Relaxed crystal structures

Sr2FeO3Cl (P4/nmm), relaxed in PBE:
{"group": "P4/nmm", "origin": 2, "cell": {"a": 3.922, "c": 14.795}, "sites": [["Sr", "2c", 0.25, 0.25, 0.0944], ["Sr", "2c", 0.25, 0.25, 0.3378], ["Fe", "2c", 0.25, 0.25, 0.7982], ["O", "2c", 0.25, 0.25, 0.9274], ["O", "4f", 0.75, 0.25, 0.2259], ["Cl", "2c", 0.25, 0.25, 0.5804]]}

KFeSiO4 (P63), relaxed in PBE:
{"group": "P6_3", "cell": {"a": 5.332, "c": 9.086}, "sites": [["K", "2a", 0, 0, 0.255], ["Fe", "2b", "1/3", "2/3", 0.0626], ["Si", "2b", "1/3", "2/3", 0.448], ["O", "6c", 0.6412, 0.0285, 0.0046], ["O", "2b", "1/3", "2/3", 0.2677]]}

Fe(SO4)F (C2/c), relaxed in PBE:
{"group": "C2/c", "cell": {"a": 7.38, "b": 7.375, "c": 7.457, "beta": 119.63}, "sites": [["Fe", "4b", 0, 0.5, 0], ["S", "4e", 0, 0.1259, 0.25], ["O", "8f", 0.1853, 0.005, 0.3459], ["O", "8f", 0.0063, 0.2404, 0.0879], ["F", "4e", 0, 0.5803, 0.25]]}

K2FeAlO4 (Pc), relaxed in PBE:
{"group": "Pn", "cell": {"a": 5.672, "b": 5.725, "c": 7.85, "beta": 89.92}, "sites": [["K", "2a", 0.495, 0.1976, 0.123], ["K", "2a", 0.994, 0.3008, 0.8778], ["Fe", "2a", 0.0105, 0.7962, 0.1262], ["Al", "2a", 0.5114, 0.7033, 0.8748], ["O", "2a", 0.9593, 0.1094, 0.1974], ["O", "2a", 0.4614, 0.4073, 0.8128], ["O", "2a", 0.3268, 0.7648, 0.0528], ["O", "2a", 0.8111, 0.7367, 0.9393]]}

CsFeSiO4 (P63), relaxed in PBE:
{"group": "P6_3", "cell": {"a": 5.584, "c": 9.204}, "sites": [["Cs", "2a", 0, 0, 0.255], ["Fe", "2b", "1/3", "2/3", 0.0654], ["Si", "2b", "1/3", "2/3", 0.4481], ["O", "6c", 0.5939, 0.0251, 0.0052], ["O", "2b", "1/3", "2/3", 0.2695]]}

CsFeSiO4 (F-43m), relaxed in PBE:
{"group": "F-43m", "cell": {"a": 8.112}, "sites": [["Cs", "4a", 0, 0, 0], ["Fe", "4b", 0.5, 0.5, 0.5], ["Si", "4c", 0.25, 0.25, 0.25], ["O", "16e", 0.3667, 0.3667, 0.3667]]}

RbFeSiO4 (Cm), relaxed in PBE:
{"group": "Cm", "cell": {"a": 9.675, "b": 5.703, "c": 5.55, "beta": 124.99}, "sites": [["Rb", "2a", 0, 0, 0], ["Fe", "2a", 0.487, 0, 0.4891], ["Si", "2a", 0.7365, 0, 0.239], ["O", "2a", 0.5755, 0, 0.2642], ["O", "2a", 0.6643, 0, 0.8899], ["O", "4b", 0.3521, 0.2663, 0.4004]]}

Li5FeO4 (Aea2), relaxed in PBE:
{"group": "Aea2", "cell": {"a": 4.752, "b": 8.779, "c": 9.42}, "sites": [["Fe", "4a", 0, 0, 0.003], ["Li", "4a", 0, 0, 0.7283], ["Li", "8b", 0.0261, 0.2935, -0.0056], ["Li", "8b", -0.0488, 0.2158, 0.2458], ["O", "8b", 0.2331, 0.1305, 0.1165], ["O", "8b", 0.8294, 0.1392, 0.874]]}

CsFeGeO4 (Cm), relaxed in PBE:
{"group": "Cm", "cell": {"a": 10.05, "b": 5.921, "c": 5.751, "beta": 124.79}, "sites": [["Cs", "2a", 0, 0, 0], ["Fe", "2a", 0.4852, 0, 0.4862], ["Ge", "2a", 0.735, 0, 0.2362], ["O", "2a", 0.5689, 0, 0.2668], ["O", "2a", 0.6566, 0, 0.871], ["O", "4b", 0.3561, 0.2569, 0.4032]]}
